Relaxed point defects in SrSbSe2F (P4/nmm)

Each is one defect in a periodic cell, named by the atoms that it adds and removes. Nearby atoms may have rearranged, and its site needn't be the most stable one. Unless it was free, the lattice is the bulk crystal's, which may come from another functional.

One F vacancy (F15Sb16Se32Sr16, charge +1), loosely relaxed in r2SCAN+rVV10:
79
Lattice="8.1648 8.1648 0 -8.1648 8.1648 0 0 0 14.3184" pbc="T T T"
F -1.025 5.098 -0.001
F 3.059 9.183 0
F -1.024 13.267 -0.001
F -1.02 9.182 0.05
F 7.143 9.183 0.055
Sr -3.084 5.126 1.383
Sr 1.044 5.076 1.38
Sr 1.048 9.184 1.433
Sr 5.078 9.184 1.433
Sr -3.084 13.242 1.382
Sr 1.045 13.292 1.381
Sr 0.886 1.017 1.615
Sr -2.927 9.185 1.598
Se -1.059 3.113 2.72
Se -0.967 7.103 2.716
Se 3.069 7.112 2.705
Se -5.094 7.184 2.678
Se -5.097 11.186 2.676
Se -0.967 11.27 2.715
Se 3.072 11.257 2.705
Se -1.062 15.256 2.719
Sb -0.874 7.139 5.247
Sb 3.197 7.144 5.228
Sb -4.976 7.167 5.22
Sb -4.974 11.209 5.219
Sb -0.874 11.229 5.246
Sb 3.195 11.227 5.227
Sb -0.905 15.299 5.249
Sb -0.906 3.073 5.251
Se 0.811 1.026 5.52
Se -3.26 9.188 5.547
Se 4.908 9.186 5.548
Se -3.26 5.123 5.559
Se 0.834 5.099 5.576
Se 4.909 5.088 5.557
Se 0.843 9.186 5.553
Se 0.835 13.27 5.576
Se -0.837 7.152 8.737
Se -0.835 11.209 8.738
Se -0.817 15.296 8.749
Se -0.819 3.057 8.752
Se -4.922 7.134 8.787
Se 3.255 7.142 8.761
Se -4.921 11.223 8.79
Se 3.254 11.21 8.762
Sb 0.891 1.014 9.079
Sb -3.18 5.077 9.062
Sb 0.872 5.114 9.066
Sb 4.983 5.114 9.065
Sb -3.215 9.18 9.112
Sb 0.881 9.178 9.087
Sb 4.989 9.178 9.085
Sb 0.873 13.243 9.068
Se -3.022 5.05 11.59
Se 0.966 5.142 11.598
Se 5.145 5.146 11.594
Se -7.12 9.181 11.62
Se 0.979 9.182 11.612
Se 5.125 9.181 11.607
Se 0.966 13.217 11.601
Se -3.12 9.18 11.657
Sr 3.06 3.194 12.705
Sr -5.107 7.004 12.705
Sr -0.995 3.033 12.931
Sr -1.047 7.162 12.933
Sr 3.061 7.166 12.88
Sr -1.046 11.203 12.934
Sr 3.062 11.198 12.881
Sr -0.995 15.33 12.932
F 1.165 2.915 14.314
F -3.056 3.06 14.315
F 3.058 5.101 14.264
F 1.025 7.141 14.314
F 5.108 7.143 14.314
F -7.007 7.278 14.314
F -3.194 7.275 14.312
F -3.186 11.1 14.313
F 1.026 11.226 14.314
F 3.059 13.264 14.265

One Se vacancy (F16Sb16Se31Sr16, charge +2), relaxed in r2SCAN+rVV10:
79
Lattice="8.1648 8.1648 0 -8.1648 8.1648 0 0 0 14.3184" pbc="T T T"
F -1.071 5.116 0.028
F 3.037 5.113 0.027
F -3.092 7.135 0.027
F 5.058 7.133 0.021
F -3.09 11.239 0.026
F 5.056 11.24 0.023
F -1.068 13.257 0.027
F 3.036 13.261 0.027
Sr 0.982 1.021 1.375
Sr 0.984 5.11 1.415
Sr -3.095 9.186 1.417
Sr 0.985 9.186 1.4
Sr 5.057 9.185 1.411
Sr 0.985 13.261 1.415
Sr -3.103 5.106 1.471
Sr 5.064 5.102 1.47
Se -1.043 3.037 2.703
Se 2.991 3.036 2.743
Se 3.014 7.147 2.726
Se -5.175 7.17 2.745
Se -1.062 7.153 2.722
Se 7.125 7.165 2.704
Se -1.061 11.215 2.725
Se 3.014 11.222 2.727
Sb -1.183 3.081 5.219
Sb 6.983 7.118 5.22
Sb -1.136 7.178 5.24
Sb 2.931 7.16 5.246
Sb -1.135 11.183 5.243
Sb 2.932 11.203 5.247
Sb 3.009 3.175 5.261
Sb -5.161 7.026 5.265
Se -2.899 5.146 5.595
Se 1.212 5.116 5.607
Se -6.991 9.183 5.628
Se -2.884 9.178 5.615
Se 1.202 9.179 5.619
Se 5.302 9.18 5.587
Se -2.897 13.214 5.595
Se 1.21 13.242 5.61
Sb 0.951 1.016 8.347
Se -0.746 2.991 8.723
Se -0.743 15.369 8.726
Se -4.882 7.137 8.793
Se -0.793 7.132 8.769
Se 3.275 7.128 8.764
Se -4.88 11.222 8.795
Se -0.792 11.223 8.771
Se 3.273 11.228 8.766
Sb -3.169 5.102 9.065
Sb 0.947 5.111 9.073
Sb 4.998 5.093 9.064
Sb -3.141 9.179 9.095
Sb 0.919 9.177 9.096
Sb 4.994 9.179 9.07
Sb 0.947 13.248 9.071
Se 0.983 5.016 11.606
Se -3.085 5.098 11.594
Se 5.082 5.104 11.593
Se -3.168 9.184 11.626
Se 0.993 9.184 11.622
Se 5.165 9.185 11.599
Se 0.988 13.352 11.603
Sr -1.116 3.125 12.949
Sr 3.094 3.127 12.943
Sr -5.071 7.079 12.941
Sr -1.049 7.148 12.903
Sr 3.029 7.146 12.896
Sr 7.051 7.08 12.946
Sr -1.046 11.223 12.902
Sr 3.029 11.224 12.896
F -1.02 1.021 14.219
F 0.988 3.028 14.222
F -7.176 7.182 14.22
F -5.175 9.187 14.231
F 0.988 7.136 14.31
F -1.065 9.187 14.315
F 3.035 9.186 14.307
F 0.989 11.237 14.31

One Se vacancy (F16Sb16Se31Sr16, charge -1, atomic moments summing to 0.5 μB), loosely relaxed in r2SCAN+rVV10:
79
Lattice="8.1648 8.1648 0 -8.1648 8.1648 0 0 0 14.3184" pbc="T T T"
F -3.081 3.08 0.003
F -1.048 5.093 0.025
F 3.045 5.099 0.007
F -3.082 7.141 0.007
F 1.003 7.138 -0.001
F 5.085 7.133 0.002
F -1.044 9.188 0.004
F -3.082 11.235 0.007
F -1.048 13.285 0.024
F 3.043 13.277 0.007
Sr 1.003 1.023 1.361
Sr -3.088 9.188 1.443
Sr 1.001 9.188 1.441
Sr 5.08 9.188 1.404
Sr 1.004 13.275 1.45
Sr -3.092 5.113 1.471
Sr 1.004 5.1 1.45
Sr 5.074 5.099 1.47
Se -1.025 3.003 2.71
Se 3.016 3.036 2.742
Se 3.045 7.149 2.711
Se -5.149 7.177 2.745
Se -1.043 7.153 2.712
Se 7.138 7.208 2.708
Se -1.042 11.225 2.711
Se 3.043 11.226 2.71
Sb -0.717 2.53 5.179
Sb 7.444 7.677 5.178
Sb -1.026 7.099 5.255
Sb 2.977 7.124 5.258
Sb -5.068 7.192 5.296
Sb -5.068 11.191 5.294
Sb 2.983 11.242 5.255
Sb -1.028 11.274 5.255
Se -3.15 13.006 5.548
Se 1.03 5.349 5.554
Se -3.149 5.366 5.55
Se -3.235 9.187 5.555
Se 1.161 9.186 5.554
Se 5.301 9.184 5.601
Se 1.026 13.031 5.555
Se -0.824 3.047 8.726
Se -0.824 7.136 8.735
Se 3.243 7.136 8.746
Se -0.827 11.234 8.735
Se 3.242 11.239 8.748
Se -0.825 15.329 8.724
Se -4.883 7.147 8.775
Se -4.882 11.218 8.772
Sb -3.188 5.12 9.046
Sb 0.904 5.101 9.049
Sb 4.978 5.091 9.043
Sb 0.898 13.271 9.049
Sb 0.889 1.02 9.076
Sb -3.179 9.184 9.061
Sb 0.905 9.183 9.054
Sb 4.965 9.184 9.075
Se 1.011 1.025 11.591
Se -3.08 5.103 11.587
Se 0.996 5.102 11.586
Se 5.085 5.109 11.585
Se -3.067 9.187 11.596
Se 0.994 9.186 11.594
Se 5.072 9.187 11.606
Se 0.994 13.272 11.585
Sr -1.046 3.078 12.899
Sr 3.061 3.076 12.891
Sr -5.106 7.135 12.89
Sr -1.039 7.14 12.925
Sr 3.039 7.138 12.909
Sr 7.12 7.133 12.896
Sr -1.04 11.236 12.924
Sr 3.038 11.238 12.91
F 1.013 3.075 14.285
F -5.114 9.188 14.286
F 3.034 9.188 14.305
F 7.117 9.188 14.258
F 1.002 11.238 14.317
F 1.013 15.301 14.284

One Sr vacancy (F16Sb16Se32Sr15, charge -2), loosely relaxed in r2SCAN+rVV10:
79
Lattice="8.1648 8.1648 0 -8.1648 8.1648 0 0 0 14.3184" pbc="T T T"
F -3.085 3.093 0.026
F -5.072 5.079 0.028
F -1.047 5.131 0.028
F 3.093 5.129 0.028
F -3.035 7.119 0.023
F 1.025 7.143 0.006
F 5.08 7.116 0.025
F -1.022 9.187 0.009
F 3.068 9.187 0.011
F 1.024 11.23 0.005
F -3.035 11.255 0.024
F -1.047 13.243 0.028
Sr 1.023 5.053 1.432
Sr -3.114 9.187 1.433
Sr 1.023 9.187 1.432
Sr 5.159 9.187 1.434
Sr 1.022 13.32 1.432
Sr -3.06 5.106 1.481
Sr 5.106 5.104 1.482
Se -0.97 3.017 2.717
Se 3.006 3.015 2.714
Se -5.155 7.19 2.714
Se -1.015 7.154 2.743
Se 3.06 7.15 2.748
Se 7.201 7.2 2.717
Se -1.015 11.219 2.746
Se 3.061 11.223 2.75
Sb 3.036 3.035 5.202
Sb -1.007 3.05 5.198
Sb -5.129 7.172 5.202
Sb 7.159 7.159 5.198
Sb -1.029 7.14 5.273
Sb 3.067 7.129 5.275
Sb -1.03 11.231 5.275
Sb 3.069 11.242 5.278
Se -3.062 5.095 5.575
Se 1.033 5.127 5.565
Se 5.106 5.112 5.575
Se -7.137 9.187 5.645
Se -3.039 9.187 5.561
Se 1.018 9.19 5.587
Se 5.1 9.182 5.563
Se 1.032 13.25 5.566
Se 3.065 7.148 8.741
Se -1.016 7.15 8.745
Se -1.015 11.22 8.744
Se 3.063 11.223 8.74
Se -1.025 3.066 8.754
Se 3.07 3.068 8.75
Se -5.098 7.14 8.752
Se 7.142 7.141 8.753
Sb 1.026 1.025 9.045
Sb 1.024 5.094 9.039
Sb -3.073 9.188 9.037
Sb 5.11 9.188 9.036
Sb 1.024 13.275 9.038
Sb -3.065 5.099 9.055
Sb 5.099 5.104 9.056
Sb 1.018 9.186 9.057
Se 1.021 1.022 11.561
Se -3.056 5.107 11.586
Se 1.022 5.118 11.558
Se -3.053 9.187 11.555
Se 1.027 9.185 11.591
Se 5.091 9.189 11.553
Se -3.056 13.268 11.583
Se 1.022 13.258 11.556
Sr -1.025 7.139 12.918
Sr 3.074 7.137 12.919
Sr -1.026 11.235 12.918
Sr 3.074 11.236 12.918
Sr -1 3.045 12.963
Sr -5.119 7.164 12.961
Sr 7.163 7.162 12.961
Sr -5.118 11.21 12.96
F 1.023 3.266 14.18
F -4.906 9.187 14.186
F 6.943 9.186 14.181
F 1.022 15.108 14.179

One Sr vacancy (F16Sb16Se32Sr15, charge -1, atomic moments summing to 0.6 μB), relaxed in r2SCAN+rVV10:
79
Lattice="8.1648 8.1648 0 -8.1648 8.1648 0 0 0 14.3184" pbc="T T T"
F -3.074 3.09 0.029
F -5.072 5.071 0.028
F -1.047 5.135 0.033
F 3.091 5.133 0.038
F -3.029 7.114 0.025
F 1.028 7.15 0.004
F 5.087 7.115 0.036
F -1.029 9.186 0.007
F 3.067 9.189 0.009
F 1.026 11.227 0.002
F -3.041 11.252 0.035
F -1.059 13.239 0.033
Sr 1.025 5.079 1.414
Sr -3.112 9.178 1.412
Sr 1.022 9.189 1.41
Sr 5.156 9.19 1.414
Sr 1.021 13.304 1.412
Sr -3.056 5.101 1.461
Sr 5.099 5.099 1.466
Se -0.913 2.99 2.708
Se 2.972 2.982 2.707
Se -5.151 7.181 2.676
Se -1.008 7.152 2.726
Se 3.076 7.169 2.73
Se -1.015 11.212 2.713
Se 3.073 11.218 2.724
Se -0.96 15.361 2.71
Sb -5.019 7.117 5.147
Sb -0.851 3.061 5.19
Sb -0.919 7.154 5.243
Sb 3.216 7.169 5.247
Sb -5.034 11.161 5.176
Sb -0.931 11.203 5.234
Sb 3.183 11.238 5.242
Sb -0.927 15.265 5.181
Se 4.927 5.185 5.53
Se -3.3 9.132 5.549
Se 0.864 1.096 5.65
Se -3.256 5.113 5.556
Se 0.848 5.165 5.572
Se 0.805 9.2 5.572
Se 4.946 9.26 5.575
Se 0.792 13.222 5.562
Se -4.909 7.148 8.739
Se -0.816 7.148 8.738
Se 3.269 7.13 8.738
Se -4.901 11.237 8.724
Se -0.816 11.214 8.738
Se 3.264 11.228 8.742
Se -0.822 15.314 8.733
Se -0.824 3.07 8.757
Sb 0.908 1.023 9.09
Sb -3.187 5.111 9.09
Sb 0.907 5.103 9.076
Sb 4.994 5.103 9.087
Sb -3.181 9.185 9.065
Sb 0.907 9.186 9.091
Sb 4.994 9.183 9.082
Sb 0.902 13.269 9.076
Se 1.01 1.022 11.596
Se -3.064 5.107 11.606
Se 1.022 5.117 11.585
Se 5.092 5.102 11.606
Se -3.058 9.189 11.576
Se 1.017 9.187 11.614
Se 5.094 9.184 11.591
Se 1.013 13.255 11.585
Sr -1.026 7.141 12.912
Sr 3.076 7.14 12.92
Sr -1.03 11.233 12.918
Sr 3.075 11.234 12.914
Sr -0.992 3.045 12.974
Sr 3.042 3.041 12.972
Sr -5.122 7.164 12.974
Sr -0.998 15.326 12.974
F 1.028 3.262 14.208
F -4.924 9.186 14.203
F 6.958 9.186 14.202
F 1.021 15.113 14.201

One interstitial F atom (F17Sb16Se32Sr16, charge +1), relaxed in r2SCAN+rVV10:
81
Lattice="8.1648 8.1648 0 -8.1648 8.1648 0 0 0 14.3184" pbc="T T T"
F -1.005 1.044 0.041
F -1.018 5.122 0.019
F 3.074 5.092 0.01
F 0.994 7.174 0.029
F 5.12 7.165 0.047
F -3.025 11.247 0.028
F -3.026 3.059 0.052
F -5.079 5.105 0.071
F -7.118 7.157 0.052
F -5.137 9.207 0.096
F -0.991 9.222 0.076
F 3.077 9.196 0.073
F 1.072 11.248 0.102
F -0.995 13.317 0.08
F -3.037 7.065 0.17
Sr 1.018 5.116 1.398
Sr -3.061 9.18 1.413
Sr 1.012 1.041 1.466
Sr -3.038 5.069 1.509
Sr 5.1 5.132 1.453
Sr 1.04 9.182 1.49
Sr 5.119 9.195 1.471
Sr 1.05 13.296 1.493
Se 3.068 3.095 2.68
Se -5.099 7.154 2.747
Se -0.995 3.07 2.76
Se 3.066 7.142 2.75
Se 7.144 7.146 2.761
Se -1.012 7.152 2.762
Se -1.026 11.239 2.761
Se 3.062 11.222 2.776
Sb 3.067 3.145 5.189
Sb -5.073 7.099 5.249
Sb -0.954 3.059 5.278
Sb -0.929 7.139 5.271
Sb 3.126 7.164 5.269
Sb 3.141 11.227 5.292
Sb -0.913 11.256 5.259
Sb -0.969 15.342 5.276
Se -3.335 9.249 5.418
Se 0.771 1.025 5.603
Se -3.306 5.115 5.618
Se 0.78 5.103 5.626
Se 4.832 5.123 5.641
Se 4.864 9.191 5.629
Se 0.789 13.315 5.637
Se 0.768 9.215 5.658
Sb -3.311 9.137 8.346
Se -5.312 10.889 8.517
Se 2.695 7.286 8.737
Se -1.194 2.962 8.782
Se -1.117 6.873 8.751
Se -5.33 7.019 8.801
Se 6.762 7.092 8.753
Se 2.743 11.206 8.771
Se -1.589 11.211 8.851
Sb -2.945 4.99 9.117
Sb 0.988 5.231 9.108
Sb -7.123 9.046 9.091
Sb 5.137 9.204 9.139
Sb 1.049 13.226 9.149
Sb 4.903 5.257 9.177
Sb 0.978 9.25 9.196
Se -2.455 9.935 10.752
Se -3.042 5.116 11.638
Se 1.035 5.14 11.623
Se -7.051 9.182 11.615
Se 5.106 5.18 11.679
Se 1.059 9.219 11.712
Se 5.125 9.198 11.659
Se 1.037 13.275 11.661
F -3.224 8.758 12.547
Sr -0.988 3.083 12.933
Sr -1.112 7.229 12.946
Sr -5.015 11.171 12.92
Sr -5.032 7.17 13.006
Sr 3.056 7.165 12.979
Sr 7.178 7.184 12.961
Sr 3.102 11.243 12.981
Sr -0.945 11.283 13.074
F 1.059 3.068 14.306

One interstitial F atom (F17Sb16Se32Sr16, charge -1), relaxed in r2SCAN+rVV10:
81
Lattice="8.1648 8.1648 0 -8.1648 8.1648 0 0 0 14.3184" pbc="T T T"
F -0.907 1.019 0.043
F 1.103 3.064 0.014
F -7.061 7.138 0.015
F 3.148 9.184 0.005
Sr -2.923 5.035 1.385
Sr 1.106 5.119 1.402
Sr -2.954 9.186 1.402
Sr 1.096 9.185 1.424
Sr 5.206 9.186 1.443
Sr -2.922 13.336 1.385
Sr 1.107 13.251 1.403
Sr -6.968 9.185 1.52
Se -4.901 6.976 2.511
Se -4.902 11.396 2.51
Se -0.944 7.13 2.697
Se 3.132 7.153 2.697
Se -0.945 11.245 2.693
Se 3.132 11.222 2.697
Se -0.903 3.026 2.78
Se -0.905 15.349 2.779
F -6.144 9.184 3.918
Sb -5.205 7.305 4.979
Sb -5.203 11.068 4.978
Sb -1.005 7.134 5.235
Sb 3.086 7.065 5.229
Sb -1.004 11.241 5.232
Sb 3.088 11.309 5.23
Sb -1.116 3.07 5.319
Sb 7.047 7.138 5.318
Se -3.378 9.185 5.506
Se 4.712 4.961 5.599
Se 0.679 5.1 5.615
Se -3.452 5.247 5.6
Se 0.723 9.189 5.587
Se 4.75 9.185 5.612
Se 0.68 13.272 5.615
Se 0.331 1.021 6.145
Se 2.844 3.04 8.715
Se 2.882 7.141 8.748
Se -5.321 7.165 8.711
Se 2.883 11.222 8.748
Se -1.224 3.102 8.811
Se 6.943 7.097 8.801
Se -1.218 7.155 8.752
Se -1.212 11.214 8.753
Sb -2.949 5.123 9.09
Sb 1.156 5.091 9.077
Sb -2.942 9.187 9.073
Sb 1.159 9.183 9.053
Sb 5.251 9.183 9.071
Sb -2.948 13.247 9.09
Sb 1.156 13.28 9.075
Sb -7.026 9.185 9.179
Se -2.992 5.107 11.618
Se 1.112 5.093 11.607
Se -3 9.186 11.597
Se 1.096 9.184 11.584
Se 5.188 9.181 11.599
Se -2.99 13.268 11.618
Se 1.11 13.277 11.605
Se -7.022 9.184 11.703
Sr -0.919 3.036 12.909
Sr -5.011 7.129 12.947
Sr -0.933 7.142 12.872
Sr 3.142 7.161 12.888
Sr -5.01 11.24 12.946
Sr -0.933 11.227 12.872
Sr 3.141 11.207 12.885
Sr -0.918 15.332 12.911
F -2.967 3.019 14.294
F -5.005 5.054 14.289
F -0.91 5.088 14.288
F 3.162 5.148 14.291
F -2.937 7.124 14.292
F 1.097 7.156 14.296
F 5.199 7.186 14.295
F -4.976 9.185 14.306
F -0.927 9.183 14.292
F -2.935 11.245 14.292
F 1.098 11.21 14.295
F -0.909 13.279 14.289

One interstitial F atom (F17Sb16Se32Sr16, charge +2, atomic moments summing to 0.7 μB), relaxed in r2SCAN+rVV10:
81
Lattice="8.1648 8.1648 0 -8.1648 8.1648 0 0 0 14.3184" pbc="T T T"
F -1.013 1.038 0.04
F -1.026 5.124 0.018
F 3.068 5.085 0.006
F -7.117 7.157 0.043
F 0.988 7.172 0.023
F 5.114 7.157 0.037
F -3.037 11.249 0.046
F -3.035 3.059 0.052
F -5.083 5.115 0.061
F -5.14 9.202 0.105
F -0.995 9.212 0.079
F 3.068 9.189 0.062
F 1.063 11.244 0.101
F -1.004 13.312 0.079
F -3.043 7.076 0.16
Sr 1.01 5.116 1.402
Sr -3.065 9.18 1.422
Sr 1.006 1.036 1.47
Sr -3.044 5.073 1.505
Sr 5.094 5.133 1.463
Sr 1.037 9.178 1.493
Sr 5.111 9.192 1.467
Sr 1.048 13.299 1.486
Se 3.057 3.094 2.698
Se 3.064 7.145 2.75
Se -1.002 3.067 2.76
Se -5.099 7.15 2.756
Se 7.143 7.149 2.753
Se -1.019 7.153 2.776
Se -1.027 11.236 2.757
Se 3.061 11.223 2.772
Sb 3.06 3.163 5.199
Sb -0.905 11.255 5.248
Sb -0.951 3.048 5.275
Sb -5.087 7.071 5.251
Sb -0.926 7.133 5.279
Sb 3.132 7.168 5.263
Sb 3.145 11.214 5.282
Sb -0.968 15.346 5.264
Se -3.339 9.246 5.42
Se 0.78 1.021 5.629
Se -3.307 5.098 5.636
Se 4.847 5.134 5.648
Se 4.871 9.192 5.637
Se 0.784 5.102 5.651
Se 0.769 9.212 5.662
Se 0.798 13.314 5.659
Sb -3.345 9.149 8.263
Se -5.303 10.913 8.576
Se 6.784 7.093 8.738
Se 2.738 7.27 8.716
Se -1.198 2.946 8.781
Se -1.139 6.921 8.841
Se -5.305 6.999 8.824
Se -1.548 11.184 8.769
Se 2.781 11.223 8.753
Sb -2.941 5.003 9.142
Sb 0.963 5.261 9.107
Sb -7.111 9.06 9.113
Sb 5.14 9.203 9.143
Sb 4.948 5.259 9.154
Sb 1.049 9.253 9.176
Sb 1.051 13.237 9.158
Se -2.39 9.967 10.675
Se -3.053 5.104 11.647
Se 1.025 5.131 11.608
Se -7.07 9.185 11.625
Se 5.109 5.143 11.653
Se 1.043 9.221 11.689
Se 5.098 9.187 11.652
Se 1.027 13.271 11.657
F -3.224 8.819 12.514
Sr -1 3.077 12.949
Sr -5.025 11.159 12.944
Sr -5.026 7.188 12.999
Sr -1.12 7.227 12.954
Sr 3.049 7.152 12.984
Sr 7.173 7.176 12.974
Sr 3.088 11.245 12.998
Sr -0.963 11.272 13.095
F 1.051 3.067 14.31

One interstitial Sr atom (F16Sb16Se32Sr17, charge +2), relaxed in r2SCAN+rVV10:
81
Lattice="8.1648 8.1648 0 -8.1648 8.1648 0 0 0 14.3184" pbc="T T T"
F 1.017 3.062 0.003
F -1.018 5.101 0
F -3.071 7.144 0.001
F -5.11 9.185 0.008
F -1.003 9.185 0.025
F 7.132 9.186 0.022
F -3.071 11.226 0.001
F -1.018 13.27 -0.001
F 1.017 15.308 0.002
Sr 0.996 1.02 1.426
Sr -3.059 5.082 1.381
Sr 1.021 5.123 1.381
Sr 5.105 5.124 1.379
Sr -3.045 9.186 1.412
Sr 1.037 9.186 1.417
Sr 5.097 9.185 1.416
Sr 1.022 13.248 1.38
Se 3.066 3.125 2.61
Se -5.101 7.081 2.609
Se -1.037 3.078 2.697
Se -1.01 7.124 2.667
Se 7.124 7.123 2.691
Se 3.059 7.153 2.713
Se -1.012 11.249 2.665
Se 3.061 11.219 2.716
Sb 3.034 3.457 5.059
Sb -5.126 6.752 5.057
Se 0.874 1.018 5.159
Sb -1.046 2.963 5.202
Sb -1.145 7.173 5.164
Sb 2.983 7.241 5.22
Sb 7.119 7.24 5.196
Se -2.882 9.187 5.158
Sb 2.983 11.131 5.223
Sb -1.149 11.2 5.163
Se -2.992 5.237 5.552
Se 1.193 5.227 5.566
Se 1.192 9.186 5.589
Se 5.302 9.184 5.597
Se -2.995 13.135 5.555
Se 1.195 13.147 5.564
Sr -5.104 9.184 7.145
Se -1.186 7.148 8.745
Se 2.936 7.171 8.742
Se -1.186 11.219 8.747
Se 2.93 11.197 8.746
Se -1.079 2.94 8.778
Se 7.082 7.265 8.777
Se 3.026 3.304 9.068
Sb -3.026 5.184 9.138
Sb 1.141 5.188 9.119
Se -5.141 6.897 9.071
Sb 1.191 9.183 9.091
Sb 5.168 9.185 9.088
Sb -3.026 13.184 9.14
Sb 1.136 13.182 9.121
Sb 0.674 1.02 9.283
Sb -2.73 9.185 9.29
Se -3.037 5.103 11.637
Se 1.003 5.131 11.625
Se 1.021 9.185 11.594
Se 5.113 9.184 11.599
Se 0.999 13.239 11.627
Se -3.037 13.268 11.639
Se 0.97 1.02 11.728
Se -3.026 9.184 11.737
Sr -1.038 3.065 12.934
Sr 3.055 3.089 12.91
Sr -5.11 7.117 12.909
Sr -1.007 7.144 12.94
Sr 7.128 7.142 12.934
Sr 3.059 7.16 12.892
Sr -1.008 11.226 12.94
Sr 3.06 11.211 12.892
F 3.063 5.128 14.296
F 1.03 7.16 14.316
F 5.089 7.157 14.309
F 3.068 9.186 14.313
F 1.03 11.211 14.315
F 5.089 11.215 14.311
F 3.065 13.243 14.295

One interstitial Sb atom (F16Sb17Se32Sr16, charge +5), loosely relaxed in r2SCAN+rVV10:
81
Lattice="8.1648 8.1648 0 -8.1648 8.1648 0 0 0 14.3184" pbc="T T T"
F -1.027 5.106 0.006
F 1.021 7.155 0.002
F -1.008 9.186 0.019
F 3.063 9.186 0
F 1.02 11.217 0.001
F -1.027 13.268 0.006
Sr 0.99 1.022 1.358
Sr -3.067 5.078 1.407
Sr 1.002 5.128 1.405
Sr 5.097 5.129 1.407
Sr -3.068 9.185 1.373
Sr 1.025 9.186 1.437
Sr 5.087 9.186 1.434
Sr 1.002 13.244 1.403
Se 3.038 3.083 2.589
Se -5.132 7.122 2.583
Se -1.01 3.044 2.742
Se 3.038 7.143 2.733
Se -1.081 7.157 2.737
Se 7.156 7.165 2.74
Se -1.079 11.217 2.733
Se 3.037 11.227 2.728
Sb 2.938 3.317 5.033
Sb -5.23 6.883 5.028
Sb -1.18 3.08 5.227
Sb -1.14 7.062 5.222
Sb 6.978 7.124 5.226
Sb 2.921 7.229 5.228
Sb 2.921 11.14 5.223
Sb -1.142 11.299 5.217
Se -6.885 9.165 5.454
Se -2.929 5.113 5.609
Se 1.144 5.216 5.6
Se -3.022 9.174 5.559
Se 1.135 9.183 5.61
Se 5.294 9.183 5.609
Se 1.135 13.145 5.596
Se -2.941 13.242 5.608
Sb -5.024 9.187 7.46
Se -1.022 2.998 8.682
Se 3.069 3.447 8.726
Se -5.095 6.763 8.72
Se -1.137 7.127 8.671
Se 3.008 7.206 8.688
Se 7.146 7.209 8.68
Se -1.135 11.244 8.67
Se 3.006 11.163 8.674
Sb -2.949 5.095 9.122
Sb 1.094 5.251 9.084
Sb 1.259 9.183 9.074
Sb 5.134 9.189 9.073
Sb 1.093 13.126 9.084
Sb -2.947 13.277 9.126
Sb 0.621 1.019 9.271
Sb -2.629 9.185 9.304
Se 5.13 9.187 11.545
Se -3.044 5.129 11.594
Se 1.022 5.111 11.552
Se 1.032 9.189 11.555
Se -3.039 13.243 11.596
Se 1.021 13.262 11.551
Se 0.998 1.022 11.682
Se -3.055 9.186 11.711
Sr 3.056 3.104 12.945
Sr -5.108 7.105 12.945
Sr 3.057 7.161 12.935
Sr 3.058 11.212 12.937
Sr -1.046 3.078 12.954
Sr -1.001 7.142 12.961
Sr 7.12 7.132 12.954
Sr -1.002 11.232 12.961
F 1.003 3.081 14.295
F 3.053 5.129 14.305
F -3.067 7.133 14.309
F 5.09 7.154 14.314
F -5.118 9.187 14.274
F 7.115 9.187 14.311
F -3.067 11.24 14.31
F 5.091 11.218 14.314
F 3.054 13.245 14.304
F 1.003 15.293 14.294

One interstitial Sb atom (F16Sb17Se32Sr16, charge +3), relaxed in r2SCAN+rVV10:
81
Lattice="8.1648 8.1648 0 -8.1648 8.1648 0 0 0 14.3184" pbc="T T T"
F -1.018 5.098 0.001
F -1.007 9.185 -0.001
F 7.139 9.185 0.003
F -1.016 13.271 0.002
Sr 1.005 1.02 1.4
Sr -3.057 5.085 1.396
Sr 1.02 5.118 1.399
Sr 5.108 5.119 1.396
Sr -3.047 9.185 1.392
Sr 1.035 9.186 1.406
Sr 5.101 9.185 1.411
Sr 1.022 13.251 1.401
Se -1.011 3.051 2.728
Se 3.068 3.088 2.656
Se -5.095 7.117 2.655
Se -1.027 7.141 2.682
Se 3.06 7.149 2.712
Se 7.153 7.154 2.725
Se -1.026 11.23 2.683
Se 3.063 11.22 2.716
Sb 3.043 3.374 5.115
Sb -5.122 6.834 5.113
Sb -1.106 3.009 5.229
Sb -1.096 7.162 5.177
Sb 2.99 7.223 5.213
Sb 7.063 7.197 5.225
Sb 2.989 11.149 5.216
Sb -1.097 11.216 5.18
Se 0.887 1.024 5.383
Se -2.826 9.185 5.414
Se 1.215 5.174 5.592
Se -2.976 5.274 5.596
Se 1.223 9.188 5.59
Se 5.297 9.183 5.597
Se -2.975 13.101 5.594
Se 1.217 13.196 5.584
Sb -5.194 9.186 7.261
Se -1.087 2.942 8.73
Se -1.217 7.142 8.704
Se 2.925 7.188 8.727
Se 7.076 7.263 8.727
Se -1.217 11.229 8.709
Se 2.928 11.182 8.728
Se 3.004 3.331 8.947
Se -5.158 6.872 8.945
Sb -3.008 5.161 9.104
Sb 1.104 5.233 9.085
Sb 1.178 9.182 9.085
Sb 5.152 9.184 9.082
Sb 1.107 13.139 9.083
Sb -3.011 13.213 9.107
Sb 0.653 1.016 9.246
Sb -2.775 9.184 9.211
Se -3.054 5.121 11.601
Se 1.018 5.121 11.583
Se 1.023 9.185 11.585
Se 5.122 9.184 11.583
Se -3.055 13.249 11.603
Se 1.014 13.248 11.581
Se 0.998 1.019 11.687
Se -3.047 9.185 11.667
Sr -1.034 3.071 12.928
Sr 3.06 3.092 12.919
Sr -5.105 7.112 12.919
Sr -1.006 7.139 12.932
Sr 7.131 7.134 12.93
Sr 3.061 7.153 12.904
Sr -1.006 11.231 12.933
Sr 3.062 11.217 12.903
F 1.019 3.066 14.313
F 3.064 5.118 14.309
F -3.068 7.14 14.311
F 1.026 7.149 14.312
F 5.098 7.148 14.309
F -5.109 9.185 14.307
F 3.072 9.186 14.308
F -3.068 11.23 14.312
F 1.027 11.222 14.312
F 5.099 11.222 14.309
F 3.065 13.251 14.309
F 1.02 15.303 14.314
